Relaxed structures: P42/nmc HfO2(100) on P63mc ZnO(11-20)

3 cells of HfO2(100) on 2 of ZnO(11-20), with [001] along [0001]; the film is strained by +4.7% and +1.0% in the plane and −2.6% along its normal. The learned potential PET-MAD placed the film on the substrate, for up to three pairs of terminations. DFT then relaxed up to 6 Å on each side of the interface, with the rest of the substrate held and the rest of the film rigid, and the same atoms of each slab alone.

The interface (33 Hf, 122 O and 56 Zn atoms), relaxed in r2SCAN+rVV10:
211
Lattice="5.2019 0 0 0 11.1961 0 0 0 53.76" pbc="T T F"
O 3.242 0.98 6.78
O 0.642 4.628 6.783
O 3.242 6.578 6.78
O 0.642 10.227 6.783
Zn 5.065 0.711 7.026
Zn 2.465 4.895 7.028
Zn 5.065 6.309 7.026
Zn 2.465 10.493 7.028
Zn 0 3.692 8.349
Zn 0 9.29 8.349
O 0.631 1.843 8.402
Zn 2.601 1.911 8.351
O 3.232 3.761 8.401
O 0.631 7.442 8.402
Zn 2.601 7.509 8.351
O 3.232 9.359 8.401
O 3.218 0.95 9.998
Zn 5.193 0.916 10.032
O 0.618 4.651 9.999
Zn 2.592 4.683 10.033
O 3.218 6.548 9.998
Zn 5.193 6.514 10.032
O 0.618 10.249 9.999
Zn 2.592 10.281 10.033
O 0.627 1.866 11.621
Zn 2.603 1.866 11.621
Zn 0.002 3.732 11.621
O 3.228 3.732 11.621
O 0.627 7.464 11.621
Zn 2.603 7.464 11.621
Zn 0.002 9.33 11.621
O 3.228 9.33 11.621
Zn 0.002 0.933 13.237
O 3.228 0.933 13.237
O 0.627 4.665 13.237
Zn 2.603 4.665 13.237
Zn 0.002 6.531 13.237
O 3.228 6.531 13.237
O 0.627 10.263 13.237
Zn 2.603 10.263 13.237
O 0.627 1.866 14.853
Zn 2.603 1.866 14.853
Zn 0.002 3.732 14.853
O 3.228 3.732 14.853
O 0.627 7.464 14.853
Zn 2.603 7.464 14.853
Zn 0.002 9.33 14.853
O 3.228 9.33 14.853
Zn 0.002 0.933 16.469
O 3.228 0.933 16.469
O 0.627 4.665 16.469
Zn 2.603 4.665 16.469
Zn 0.002 6.531 16.469
O 3.228 6.531 16.469
O 0.627 10.263 16.469
Zn 2.603 10.263 16.469
O 0.627 1.866 18.085
Zn 2.603 1.866 18.085
Zn 0.002 3.732 18.085
O 3.228 3.732 18.085
O 0.627 7.464 18.085
Zn 2.603 7.464 18.085
Zn 0.002 9.33 18.085
O 3.228 9.33 18.085
Zn 0.002 0.933 19.701
O 3.228 0.933 19.701
O 0.627 4.665 19.701
Zn 2.603 4.665 19.701
Zn 0.002 6.531 19.701
O 3.228 6.531 19.701
O 0.627 10.263 19.701
Zn 2.603 10.263 19.701
O 0.627 1.866 21.317
Zn 2.603 1.866 21.317
Zn 0.002 3.732 21.317
O 3.228 3.732 21.317
O 0.627 7.464 21.317
Zn 2.603 7.464 21.317
Zn 0.002 9.33 21.317
O 3.228 9.33 21.317
Zn 5.184 0.926 22.9
O 0.655 4.674 22.906
Zn 0.004 6.527 22.929
O 3.235 6.519 22.917
O 0.632 10.271 22.9
Zn 2.604 10.27 22.948
O 3.209 0.949 22.964
Zn 2.627 4.651 22.951
O 0.585 1.92 24.499
Zn 0.034 3.805 24.525
Zn 2.594 7.486 24.511
Zn 0.017 9.236 24.46
Zn 2.548 1.845 24.599
O 3.265 3.696 24.568
O 0.626 7.395 24.566
O 3.257 9.346 24.554
Zn 4.992 0.874 25.908
O 0.752 10.363 25.882
O 3.228 6.602 26.102
O 0.793 4.651 26.159
Zn 2.736 4.712 26.169
O 3.055 0.893 26.263
Zn 5.18 6.561 26.295
Zn 2.694 10.099 26.308
Zn 0.143 3.365 27.463
Zn 0.125 9.782 27.533
O 0.247 1.465 27.708
O 3.811 4.504 27.747
Zn 2.42 7.325 27.739
O 0.596 7.859 27.654
O 3.461 9.027 27.789
Zn 2.169 1.353 28.006
O 2.753 11.142 29.253
O 2.823 2.646 29.412
O 0.167 10.314 29.42
Hf 4.558 8.198 29.526
O 2.955 6.716 29.555
Hf 4.452 1.072 29.694
O 0.171 3.045 29.665
Hf 4.224 4.757 29.668
O 0.235 6.335 29.654
O 0.859 8.433 31.027
Hf 1.853 10.347 30.952
O 3.454 8.926 31.067
O 0.708 0.975 31.202
Hf 1.723 2.826 31.168
Hf 1.597 6.452 31.24
O 3.07 4.742 31.279
O 3.291 1.127 31.376
O 0.591 4.658 31.473
O 5.198 6.644 32.926
O 2.627 6.844 32.937
O 2.605 10.384 32.947
O 2.638 3.014 33.008
Hf 4.295 4.62 33.025
Hf 4.222 8.508 32.99
O 0.024 10.309 33.049
Hf 4.309 0.911 33.079
O 0.018 2.805 33.073
O 0.618 1.047 34.725
O 3.194 1.047 34.723
Hf 1.586 2.913 34.723
O 0.618 4.779 34.725
O 3.194 4.779 34.723
Hf 1.586 6.645 34.723
O 0.618 8.511 34.725
O 3.194 8.511 34.723
Hf 1.586 10.377 34.723
Hf 4.253 1.045 36.46
O 0.02 2.909 36.46
O 2.645 2.903 36.459
Hf 4.253 4.777 36.46
O 0.02 6.641 36.46
O 2.645 6.635 36.459
Hf 4.253 8.509 36.46
O 0.02 10.373 36.46
O 2.645 10.367 36.459
O 0.618 1.047 38.197
O 3.194 1.047 38.195
Hf 1.586 2.913 38.196
O 0.618 4.779 38.197
O 3.194 4.779 38.195
Hf 1.586 6.645 38.196
O 0.618 8.511 38.197
O 3.194 8.511 38.195
Hf 1.586 10.377 38.196
Hf 4.253 1.045 39.932
O 0.02 2.909 39.933
O 2.645 2.903 39.932
Hf 4.253 4.777 39.932
O 0.02 6.641 39.933
O 2.645 6.635 39.932
Hf 4.253 8.509 39.932
O 0.02 10.373 39.933
O 2.645 10.367 39.932
O 0.618 1.047 41.67
O 3.194 1.047 41.668
Hf 1.586 2.913 41.668
O 0.618 4.779 41.67
O 3.194 4.779 41.668
Hf 1.586 6.645 41.668
O 0.618 8.511 41.67
O 3.194 8.511 41.668
Hf 1.586 10.377 41.668
Hf 4.308 1.069 43.302
O 5.166 2.925 43.274
Hf 4.308 4.801 43.302
O 5.166 6.657 43.274
Hf 4.308 8.533 43.302
O 5.166 10.389 43.274
O 2.596 2.887 43.457
O 2.596 6.619 43.457
O 2.596 10.351 43.457
O 3.386 1.03 45.172
O 0.846 1.053 45.203
O 0.846 4.785 45.203
O 3.386 4.762 45.172
O 0.846 8.518 45.203
O 3.386 8.494 45.172
Hf 2.005 2.913 45.454
Hf 2.005 6.645 45.454
Hf 2.005 10.377 45.454
Hf 4.667 1.058 46.68
Hf 4.667 4.79 46.68
Hf 4.667 8.522 46.68
O 0.549 2.921 46.973
O 3.339 2.888 46.95
O 3.339 6.62 46.95
O 0.549 6.653 46.973
O 0.549 10.385 46.973
O 3.339 10.351 46.95

The strained slab of P42/nmc HfO2(100) alone (33 Hf and 66 O atoms), relaxed in r2SCAN+rVV10:
99
Lattice="5.2019 0 0 0 11.1961 0 0 0 30.72" pbc="T T F"
O 3.261 2.939 6.632
O 0.643 6.521 6.57
O 3.397 6.586 6.622
O 0.498 2.947 6.651
O 0.221 10.202 6.718
O 2.932 10.937 6.672
Hf 4.425 1.127 6.943
Hf 4.662 4.73 6.917
Hf 4.75 8.273 6.917
Hf 2.05 6.562 8.146
Hf 1.937 2.9 8.187
Hf 1.795 10.385 8.184
O 3.376 8.554 8.315
O 0.76 1.023 8.379
O 3.36 4.788 8.416
O 0.845 8.346 8.423
O 0.797 4.777 8.453
O 3.361 1.308 8.578
O 2.606 6.753 10.114
O 2.654 10.438 10.108
O 2.55 3.131 10.159
Hf 4.289 8.411 10.242
O 0.055 10.292 10.209
Hf 4.36 0.915 10.29
O 5.166 2.841 10.32
Hf 4.315 4.666 10.281
O 5.147 6.596 10.352
O 0.633 1.041 11.917
O 3.21 1.041 11.915
Hf 1.602 2.907 11.915
O 0.633 4.773 11.917
O 3.21 4.773 11.915
Hf 1.602 6.639 11.915
O 0.633 8.505 11.917
O 3.21 8.505 11.915
Hf 1.602 10.371 11.915
Hf 4.268 1.039 13.652
O 0.036 2.903 13.652
O 2.661 2.898 13.652
Hf 4.268 4.771 13.652
O 0.036 6.635 13.652
O 2.661 6.63 13.652
Hf 4.268 8.503 13.652
O 0.036 10.367 13.652
O 2.661 10.362 13.652
O 0.633 1.041 15.39
O 3.21 1.041 15.388
Hf 1.602 2.907 15.388
O 0.633 4.773 15.39
O 3.21 4.773 15.388
Hf 1.602 6.639 15.388
O 0.633 8.505 15.39
O 3.21 8.505 15.388
Hf 1.602 10.371 15.388
Hf 4.268 1.039 17.125
O 0.036 2.903 17.125
O 2.661 2.898 17.124
Hf 4.268 4.771 17.125
O 0.036 6.635 17.125
O 2.661 6.63 17.124
Hf 4.268 8.503 17.125
O 0.036 10.367 17.125
O 2.661 10.362 17.124
O 0.633 1.041 18.862
O 3.21 1.041 18.86
Hf 1.602 2.907 18.861
O 0.633 4.773 18.862
O 3.21 4.773 18.86
Hf 1.602 6.639 18.861
O 0.633 8.505 18.862
O 3.21 8.505 18.86
Hf 1.602 10.371 18.861
Hf 4.324 1.063 20.495
O 5.182 2.919 20.467
Hf 4.324 4.795 20.495
O 5.182 6.651 20.467
Hf 4.324 8.527 20.495
O 5.182 10.383 20.467
O 2.612 2.881 20.649
O 2.612 6.613 20.649
O 2.612 10.345 20.649
O 0.861 1.048 22.395
O 3.402 1.024 22.364
O 0.861 4.78 22.395
O 3.402 4.756 22.364
O 0.861 8.512 22.395
O 3.402 8.488 22.364
Hf 2.021 2.908 22.646
Hf 2.021 6.639 22.646
Hf 2.021 10.372 22.646
Hf 4.682 1.052 23.872
Hf 4.682 4.784 23.872
Hf 4.682 8.516 23.872
O 3.355 2.882 24.142
O 3.355 6.614 24.142
O 3.355 10.346 24.142
O 0.565 2.915 24.166
O 0.565 6.647 24.166
O 0.565 10.379 24.166
